Relaxed surfaces of Y3GaO (Cmcm)

Miller indices refer to the conventional cell with roughly a = 3.7 Å, b = 12.3 Å, c = 9.5 Å. A slab's termination, or an adsorbate's site, needn't be the most stable one. Unless it was free, the lattice is the bulk crystal's, which may come from another functional.

A (010) slab (8 Ga, 8 O and 24 Y atoms), relaxed in r2SCAN:
40
Lattice="7.3373 0 0 0 9.4048 0 0 0 27.5187" pbc="T T F"
O 1.834 4.86 8.108
Y 1.834 7.054 8.132
O 1.834 9.247 8.108
Y 5.503 7.054 8.508
Y 0.086 0.51 9.138
Y 3.583 0.51 9.138
Y 0.086 4.192 9.138
Y 3.583 4.192 9.138
Ga 5.503 2.351 10.73
Ga 0.146 7.054 10.659
Ga 3.522 7.054 10.659
Ga 1.834 2.351 10.783
Y 5.503 5.217 12.083
Y 5.503 8.891 12.083
Y 1.834 5.151 12.27
Y 1.834 8.956 12.27
Y 3.685 2.351 13.111
Y 7.321 2.351 13.111
O 0 0 13.759
O 3.669 0 13.759
O 0 4.702 13.759
O 3.669 4.702 13.759
Y 0.016 7.054 14.408
Y 3.652 7.054 14.408
Y 5.503 0.449 15.249
Y 5.503 4.253 15.249
Y 1.834 0.514 15.435
Y 1.834 4.188 15.435
Ga 5.503 7.054 16.736
Ga 1.834 7.054 16.789
Ga 3.815 2.351 16.86
Ga 7.191 2.351 16.86
Y 3.755 5.212 18.38
Y 7.251 5.212 18.38
Y 3.755 8.895 18.38
Y 7.251 8.895 18.38
Y 1.834 2.351 19.011
O 5.503 0.158 19.411
Y 5.503 2.351 19.387
O 5.503 4.544 19.411

A (010) slab (4 Ga, 4 O and 12 Y atoms, net moment 1.8 μB), relaxed in r2SCAN with the first 8 atoms held:
20
Lattice="3.6686 0 0 0 9.4048 0 0 0 26.5989" pbc="T T F"
Ga 0 7.054 11.321
Ga 1.834 2.351 11.39
Y 1.834 5.171 12.84
Y 1.834 8.936 12.84
Y 0 2.351 13.759
O 0 0 14.41
O 0 4.702 14.41
Y 0 7.054 15.061
Y 1.834 2.351 7.796
O 1.834 0.11 8.574
O 1.834 4.592 8.574
Y 1.834 7.054 8.803
Y 0 0.449 9.844
Y 0 4.253 9.844
Y 1.834 0.462 16.019
Y 1.834 4.24 16.019
Ga 1.834 7.054 17.432
Ga 0 2.351 17.529
Y 0 5.202 18.842
Y 0 8.905 18.842

A (130) slab (16 Ga, 16 O and 48 Y atoms), relaxed in r2SCAN:
80
Lattice="9.4048 0 0 0 16.4446 0 0 0 24.7944" pbc="T T F"
Ga 2.351 4.722 7.76
Ga 2.351 12.944 7.76
Y 0.504 2.342 8.046
Y 4.198 2.342 8.046
Y 2.351 7.714 7.959
Y 0.504 10.564 8.046
Y 4.198 10.564 8.046
Y 2.351 15.937 7.959
O 0.052 0.016 8.411
O 4.65 0.016 8.411
O 0.052 8.238 8.411
O 4.65 8.238 8.411
Y 5.192 5.837 8.65
Y 8.915 5.837 8.65
Y 5.192 14.059 8.65
Y 8.915 14.059 8.65
Y 7.054 0.473 8.763
Ga 7.054 3.433 8.827
Y 7.054 8.695 8.763
Ga 7.054 11.655 8.827
Ga 2.351 2.31 10.375
Ga 2.351 10.533 10.375
Y 2.351 5.331 10.624
Y 2.351 13.554 10.624
Y 0.467 8.18 10.762
Y 4.235 8.18 10.762
Y 0.467 16.402 10.762
Y 4.235 16.402 10.762
O 4.723 5.759 11.006
O 9.384 5.759 11.006
O 4.723 13.982 11.006
O 9.384 13.982 11.006
Y 5.18 3.383 11.288
Y 8.927 3.383 11.288
Y 5.18 11.606 11.288
Y 8.927 11.606 11.288
Y 7.054 6.285 11.485
Y 7.054 14.507 11.485
Ga 7.054 1.016 11.684
Ga 7.054 9.238 11.684
Ga 2.351 8.063 13.11
Ga 2.351 16.285 13.11
Y 2.351 2.794 13.309
Y 2.351 11.016 13.309
Y 0.478 5.695 13.506
Y 4.225 5.695 13.506
Y 0.478 13.918 13.506
Y 4.225 13.918 13.506
O 0.021 3.319 13.789
O 4.681 3.319 13.789
O 0.021 11.542 13.789
O 4.681 11.542 13.789
Y 5.17 0.899 14.033
Y 8.938 0.899 14.033
Y 5.17 9.121 14.033
Y 8.938 9.121 14.033
Y 7.054 3.747 14.171
Y 7.054 11.97 14.171
Ga 7.054 6.768 14.42
Ga 7.054 14.991 14.42
Y 2.351 0.383 16.031
Ga 2.351 5.646 15.967
Y 2.351 8.606 16.031
Ga 2.351 13.868 15.967
Y 0.489 3.242 16.144
Y 4.213 3.242 16.144
Y 0.489 11.464 16.144
Y 4.213 11.464 16.144
O 4.755 0.841 16.383
O 9.352 0.841 16.383
O 4.755 9.063 16.383
O 9.352 9.063 16.383
Y 5.207 6.737 16.749
Y 8.9 6.737 16.749
Y 5.207 14.959 16.749
Y 8.9 14.959 16.749
Y 7.054 1.364 16.835
Y 7.054 9.587 16.835
Ga 7.054 4.357 17.035
Ga 7.054 12.579 17.035
